Relaxed structures: SrSnF6

In SrSnF6, one Sn atom in 4 was replaced by Al, Ga or In. All runs used one cell of 32 atoms, in which the atoms and the lattice relaxed.

SrSnF6 (R-3), relaxed in PBEsol:
{"group": "R-3", "cell": {"a": 6.153, "c": 15.141}, "sites": [["F", "18f", 0.032, 0.4882, 0.2421], ["Sn", "3b", 0, 0, 0.5], ["Sr", "3a", 0, 0, 0]]}

Al substituting for Sn in SrSnF6 (R-3), 1 in 4, spin-polarized, relaxed in r2SCAN:
{"group": "R-3", "cell": {"a": 11.982, "c": 14.974}, "sites": [["Al", "3b", 0, 0, 0.5], ["F", "18f", 0.0076, 0.2213, 0.7672], ["F", "18f", 0.0296, 0.7337, 0.7462], ["F", "18f", 0.0462, 0.8621, 0.9065], ["F", "18f", 0.0642, 0.1417, 0.4306], ["Sn", "9d", 0, 0.5, 0.5], ["Sr", "3a", 0, 0, 0], ["Sr", "9e", 0, 0.5, 0]]}

Al substituting for Sn in SrSnF6 (R-3), 1 in 4, spin-polarized, relaxed in PBEsol:
{"group": "R-3", "cell": {"a": 11.999, "c": 14.967}, "sites": [["Al", "3b", 0, 0, 0.5], ["F", "18f", 0.0065, 0.2229, 0.7669], ["F", "18f", 0.0279, 0.7356, 0.7463], ["F", "18f", 0.0485, 0.8653, 0.9073], ["F", "18f", 0.0658, 0.1422, 0.4301], ["Sn", "9d", 0, 0.5, 0.5], ["Sr", "3a", 0, 0, 0], ["Sr", "9e", 0, 0.5, 0]]}

Ga substituting for Sn in SrSnF6 (R-3), 1 in 4, spin-polarized, relaxed in r2SCAN:
{"group": "R-3", "cell": {"a": 12.141, "c": 15.1}, "sites": [["F", "18f", 0.0105, 0.23, 0.7644], ["F", "18f", 0.0246, 0.7379, 0.7509], ["F", "18f", 0.0576, 0.8738, 0.9074], ["F", "18f", 0.0612, 0.1455, 0.4277], ["Ga", "3b", 0, 0, 0.5], ["Sn", "9d", 0, 0.5, 0.5], ["Sr", "3a", 0, 0, 0], ["Sr", "9e", 0, 0.5, 0]]}

Ga substituting for Sn in SrSnF6 (R-3), 1 in 4, spin-polarized, relaxed in PBEsol:
{"group": "R-3", "cell": {"a": 12.188, "c": 15.058}, "sites": [["F", "18f", 0.0107, 0.2343, 0.7628], ["F", "18f", 0.0219, 0.7405, 0.7518], ["F", "18f", 0.0629, 0.8801, 0.9083], ["F", "18f", 0.0649, 0.1463, 0.4273], ["Ga", "3b", 0, 0, 0.5], ["Sn", "9d", 0, 0.5, 0.5], ["Sr", "3a", 0, 0, 0], ["Sr", "9e", 0, 0.5, 0]]}

In substituting for Sn in SrSnF6 (R-3), 1 in 4, spin-polarized, relaxed in r2SCAN:
{"group": "R-3", "cell": {"a": 12.298, "c": 15.292}, "sites": [["F", "18f", 0.009, 0.7404, 0.7666], ["F", "18f", 0.0232, 0.2466, 0.7526], ["F", "18f", 0.0376, 0.1514, 0.4211], ["F", "18f", 0.088, 0.9044, 0.9087], ["In", "3b", 0, 0, 0.5], ["Sn", "9d", 0, 0.5, 0.5], ["Sr", "3a", 0, 0, 0], ["Sr", "9e", 0, 0.5, 0]]}

In substituting for Sn in SrSnF6 (R-3), 1 in 4, spin-polarized, relaxed in PBEsol:
{"group": "R-3", "cell": {"a": 12.324, "c": 15.233}, "sites": [["F", "18f", 0.0104, 0.7418, 0.7641], ["F", "18f", 0.0211, 0.2465, 0.7536], ["F", "18f", 0.0442, 0.1535, 0.4213], ["F", "18f", 0.0858, 0.9029, 0.909], ["In", "3b", 0, 0, 0.5], ["Sn", "9d", 0, 0.5, 0.5], ["Sr", "3a", 0, 0, 0], ["Sr", "9e", 0, 0.5, 0]]}
